Relaxed structures: P4/nmm BaHI(001) on I-42d CuGaSe2(110)

6 cells of BaHI(001) on 3 of CuGaSe2(110), with [110] along [1-11]; the film is strained by +1.9% and −3.6% in the plane and +1.6% along its normal. The learned potential PET-MAD placed the film on the substrate, for up to three pairs of terminations. DFT then relaxed up to 6 Å on each side of the interface, with the rest of the substrate held and the rest of the film rigid, and the same atoms of each slab alone.

The interface (36 Ba, 36 Cu, 36 Ga, 36 H, 36 I and 72 Se atoms), relaxed in r2SCAN+rVV10:
252
Lattice="6.7912 0 0 0.2424 19.2926 0 0 0 60.48" pbc="T T F"
Se 3.39 2.473 7.012
Se 1.207 8.904 7.012
Se 5.816 15.335 7.012
Se 5.645 5.7 7.354
Se 3.462 12.131 7.354
Se 1.279 18.562 7.354
Ga 3.076 0.388 7.932
Ga 0.893 6.819 7.932
Ga 5.502 13.249 7.932
Cu 5.298 3.41 7.957
Cu 3.115 9.841 7.957
Cu 0.932 16.271 7.957
Cu 2.5 3.028 9.154
Cu 0.317 9.459 9.154
Cu 4.925 15.889 9.154
Ga 6.724 0.004 9.351
Se 0.097 2.422 9.366
Se 2.306 5.522 9.362
Ga 4.541 6.434 9.351
Se 4.706 8.853 9.366
Se 6.915 11.953 9.362
Ga 2.358 12.865 9.351
Se 2.523 15.284 9.366
Se 4.732 18.384 9.362
Se 3.437 2.401 11.298
Ga 5.724 3.226 11.322
Se 5.72 5.647 11.342
Cu 1.205 6.423 11.307
Se 1.254 8.832 11.298
Ga 3.541 9.657 11.322
Se 3.537 12.078 11.342
Cu 5.814 12.854 11.307
Se 5.863 15.263 11.298
Ga 1.358 16.087 11.322
Se 1.354 18.509 11.342
Cu 3.631 19.285 11.307
Cu 0 0 13.301
Se 6.813 2.399 13.316
Ga 2.304 3.215 13.301
Se 2.343 5.639 13.285
Cu 4.608 6.431 13.301
Se 4.63 8.83 13.316
Ga 0.121 9.646 13.301
Se 0.16 12.07 13.285
Cu 2.425 12.862 13.301
Se 2.447 15.261 13.316
Ga 4.729 16.077 13.301
Se 4.769 18.501 13.285
Ga 3.396 0 15.278
Se 3.435 2.424 15.294
Cu 5.7 3.215 15.278
Se 5.721 5.615 15.263
Ga 1.213 6.431 15.278
Se 1.252 8.855 15.294
Cu 3.517 9.646 15.278
Se 3.538 12.045 15.263
Ga 5.821 12.862 15.278
Se 5.86 15.286 15.294
Cu 1.334 16.077 15.278
Se 1.355 18.476 15.263
Se 0.039 2.424 17.241
Se 4.647 8.855 17.241
Se 2.465 15.286 17.241
Ga 0 0 17.256
Cu 2.304 3.215 17.256
Se 2.326 5.615 17.272
Ga 4.608 6.431 17.256
Cu 0.121 9.646 17.256
Se 6.934 12.045 17.272
Ga 2.425 12.862 17.256
Cu 4.729 16.077 17.256
Se 4.751 18.476 17.272
Cu 3.396 0 19.234
Se 3.417 2.399 19.219
Ga 5.7 3.215 19.234
Se 5.739 5.639 19.249
Cu 1.213 6.431 19.234
Se 1.234 8.83 19.219
Ga 3.517 9.646 19.234
Se 3.556 12.07 19.249
Cu 5.821 12.862 19.234
Se 5.842 15.261 19.219
Ga 1.334 16.077 19.234
Se 1.373 18.501 19.249
Cu 0 0 21.212
Se 6.813 2.399 21.227
Ga 2.304 3.215 21.212
Se 2.343 5.639 21.197
Cu 4.608 6.431 21.212
Se 4.63 8.83 21.227
Ga 0.121 9.646 21.212
Se 0.16 12.07 21.197
Cu 2.425 12.862 21.212
Se 2.447 15.261 21.227
Ga 4.729 16.077 21.212
Se 4.769 18.501 21.197
Ga 3.396 0 23.19
Se 3.435 2.424 23.205
Cu 5.7 3.215 23.19
Se 5.721 5.615 23.175
Ga 1.213 6.431 23.19
Se 1.252 8.855 23.205
Cu 3.517 9.646 23.19
Se 3.538 12.045 23.175
Ga 5.821 12.862 23.19
Se 5.86 15.286 23.205
Cu 1.334 16.077 23.19
Se 1.355 18.476 23.175
Ga 0.013 0.021 25.149
Se 6.814 2.439 25.134
Se 2.449 15.284 25.139
Cu 2.29 3.228 25.167
Se 2.338 5.631 25.205
Ga 4.63 6.447 25.165
Se 4.629 8.868 25.152
Cu 0.122 9.62 25.2
Se 0.165 12.037 25.193
Ga 2.45 12.864 25.169
Cu 4.725 16.041 25.196
Se 4.777 18.454 25.162
Se 3.416 2.276 27.06
Ga 5.643 3.209 27.13
Se 5.782 5.633 27.134
Se 1.215 8.713 27.149
Se 3.623 12.056 27.131
Se 5.833 15.151 27.133
Ga 1.278 16.073 27.126
Se 1.42 18.492 27.097
Ga 3.456 9.627 27.158
Cu 6.008 12.65 27.342
Cu 3.785 19.102 27.256
Cu 1.373 6.215 27.371
Cu 6.416 0.182 28.535
Ga 2.013 3.535 28.503
Ga 4.428 16.493 28.523
Cu 4.219 6.599 28.604
Ga 6.604 10.029 28.577
Cu 2.076 13.077 28.57
Se 6.76 2.453 29.108
Se 2.396 15.376 29.131
Se 4.565 8.893 29.162
Se 4.691 18.615 29.374
Se 2.311 5.6 29.473
Se 0.157 12.136 29.458
I 1.963 0.997 32.284
I 5.369 4.282 32.36
I 2.01 7.558 32.492
I 2.15 13.819 32.538
I 5.615 16.977 32.534
I 5.442 10.637 32.617
Ba 5.361 1.013 33.734
Ba 1.99 4.243 33.729
Ba 2.18 17.069 33.838
Ba 5.418 7.439 33.889
Ba 5.53 13.836 33.943
Ba 2.072 10.66 33.962
H 0.283 2.611 35.081
H 3.671 2.611 35.081
H 0.328 5.803 35.137
H 3.689 5.806 35.138
H 0.497 18.721 35.112
H 3.892 18.718 35.109
H 0.348 9.024 35.221
H 3.747 9.021 35.227
H 0.405 12.263 35.241
H 3.799 12.262 35.237
H 0.479 15.477 35.196
H 3.838 15.483 35.193
Ba 1.963 1.017 36.474
Ba 5.39 4.208 36.467
Ba 2.031 7.418 36.512
Ba 5.471 10.64 36.533
Ba 2.129 13.874 36.539
Ba 5.57 17.095 36.479
I 5.356 1.003 37.818
I 2.001 4.218 37.818
I 5.437 7.434 37.818
I 2.081 10.649 37.818
I 5.517 13.865 37.818
I 2.162 17.08 37.818
I 1.961 1.003 40.265
I 5.397 4.218 40.265
I 2.041 7.434 40.265
I 5.477 10.649 40.265
I 2.122 13.864 40.265
I 5.558 17.08 40.265
Ba 5.355 1.003 41.602
Ba 2 4.218 41.602
Ba 5.436 7.434 41.602
Ba 2.081 10.649 41.602
Ba 5.517 13.864 41.602
Ba 2.162 17.08 41.602
H 0.28 2.613 42.95
H 3.68 2.612 42.954
H 0.324 5.827 42.954
H 3.716 5.829 42.95
H 0.361 9.044 42.95
H 3.76 9.042 42.954
H 0.405 12.258 42.954
H 3.797 12.26 42.95
H 0.442 15.475 42.95
H 3.841 15.473 42.954
H 0.486 18.689 42.954
H 3.878 18.691 42.95
Ba 1.959 1.004 44.303
Ba 5.395 4.22 44.303
Ba 2.04 7.435 44.303
Ba 5.476 10.651 44.303
Ba 2.121 13.866 44.303
Ba 5.557 17.082 44.303
I 5.356 1.003 45.64
I 2.001 4.218 45.64
I 5.437 7.434 45.64
I 2.081 10.649 45.64
I 5.517 13.865 45.64
I 2.162 17.08 45.64
I 1.961 1.003 48.086
I 5.397 4.218 48.086
I 2.041 7.434 48.086
I 5.477 10.649 48.086
I 2.122 13.864 48.086
I 5.558 17.08 48.086
Ba 5.347 1.004 49.387
Ba 1.992 4.22 49.387
Ba 5.428 7.435 49.387
Ba 2.073 10.651 49.387
Ba 5.509 13.866 49.387
Ba 2.154 17.081 49.387
H 0.277 2.615 50.73
H 3.672 2.609 50.734
H 0.317 5.825 50.734
H 3.712 5.83 50.73
H 0.357 9.046 50.73
H 3.753 9.04 50.734
H 0.398 12.256 50.734
H 3.793 12.261 50.73
H 0.438 15.476 50.73
H 3.834 15.471 50.734
H 0.478 18.687 50.734
H 3.874 18.692 50.73
Ba 1.957 1.008 52.053
Ba 5.393 4.223 52.053
Ba 2.038 7.439 52.053
Ba 5.474 10.654 52.053
Ba 2.119 13.87 52.053
Ba 5.555 17.085 52.053
I 5.356 1.006 53.502
I 2.001 4.221 53.502
I 5.437 7.436 53.502
I 2.081 10.652 53.502
I 5.517 13.867 53.502
I 2.162 17.083 53.502

The strained slab of P4/nmm BaHI(001) alone (36 Ba, 36 H and 36 I atoms), relaxed in r2SCAN+rVV10:
108
Lattice="6.7912 0 0 0.2424 19.2926 0 0 0 34.56" pbc="T T F"
I 1.963 1.002 6.746
I 5.399 4.217 6.747
I 2.044 7.433 6.748
I 5.481 10.648 6.749
I 2.125 13.863 6.747
I 5.56 17.079 6.745
Ba 5.357 1.002 8.158
Ba 2.002 4.217 8.16
Ba 5.439 7.432 8.16
Ba 2.082 10.648 8.16
Ba 5.519 13.864 8.159
Ba 2.163 17.079 8.157
H 0.285 2.608 9.489
H 3.68 2.609 9.491
H 0.325 5.825 9.492
H 3.721 5.823 9.489
H 0.366 9.039 9.489
H 3.761 9.04 9.491
H 0.406 12.256 9.491
H 3.802 12.255 9.489
H 0.446 15.47 9.488
H 3.842 15.472 9.49
H 0.486 18.686 9.49
H 3.882 18.686 9.488
Ba 1.963 1.001 10.819
Ba 5.399 4.216 10.82
Ba 2.044 7.432 10.819
Ba 5.479 10.647 10.819
Ba 2.125 13.863 10.819
Ba 5.56 17.078 10.82
I 5.361 1 12.143
I 2.005 4.216 12.143
I 5.441 7.431 12.143
I 2.086 10.647 12.143
I 5.522 13.862 12.143
I 2.167 17.078 12.143
I 1.965 1 14.589
I 5.401 4.215 14.589
I 2.046 7.431 14.589
I 5.482 10.646 14.589
I 2.127 13.862 14.589
I 5.563 17.077 14.589
Ba 5.36 1 15.926
Ba 2.005 4.215 15.926
Ba 5.441 7.431 15.926
Ba 2.086 10.646 15.926
Ba 5.521 13.862 15.926
Ba 2.166 17.077 15.926
H 0.285 2.611 17.274
H 3.684 2.609 17.278
H 0.329 5.824 17.278
H 3.721 5.826 17.274
H 0.365 9.042 17.274
H 3.765 9.04 17.278
H 0.41 12.255 17.278
H 3.801 12.257 17.274
H 0.446 15.472 17.274
H 3.846 15.471 17.278
H 0.491 18.686 17.278
H 3.882 18.688 17.274
Ba 1.964 1.002 18.627
Ba 5.4 4.217 18.627
Ba 2.045 7.433 18.627
Ba 5.481 10.648 18.627
Ba 2.126 13.864 18.627
Ba 5.562 17.079 18.627
I 5.361 1 19.964
I 2.005 4.216 19.964
I 5.441 7.431 19.964
I 2.086 10.647 19.964
I 5.522 13.862 19.964
I 2.167 17.078 19.964
I 1.965 1 22.411
I 5.401 4.215 22.411
I 2.046 7.431 22.411
I 5.482 10.646 22.411
I 2.127 13.862 22.411
I 5.563 17.077 22.411
Ba 5.352 1.002 23.711
Ba 1.997 4.217 23.711
Ba 5.433 7.433 23.711
Ba 2.078 10.648 23.711
Ba 5.514 13.863 23.711
Ba 2.158 17.079 23.711
H 0.281 2.612 25.055
H 3.677 2.607 25.058
H 0.322 5.822 25.058
H 3.717 5.827 25.055
H 0.362 9.043 25.055
H 3.758 9.038 25.058
H 0.402 12.253 25.058
H 3.798 12.258 25.055
H 0.443 15.474 25.055
H 3.838 15.468 25.058
H 0.483 18.684 25.058
H 3.879 18.689 25.055
Ba 1.962 1.005 26.377
Ba 5.398 4.221 26.377
Ba 2.043 7.436 26.377
Ba 5.479 10.651 26.377
Ba 2.123 13.867 26.377
Ba 5.559 17.082 26.377
I 5.361 1.003 27.826
I 2.005 4.218 27.826
I 5.441 7.434 27.826
I 2.086 10.649 27.826
I 5.522 13.865 27.826
I 2.167 17.08 27.826
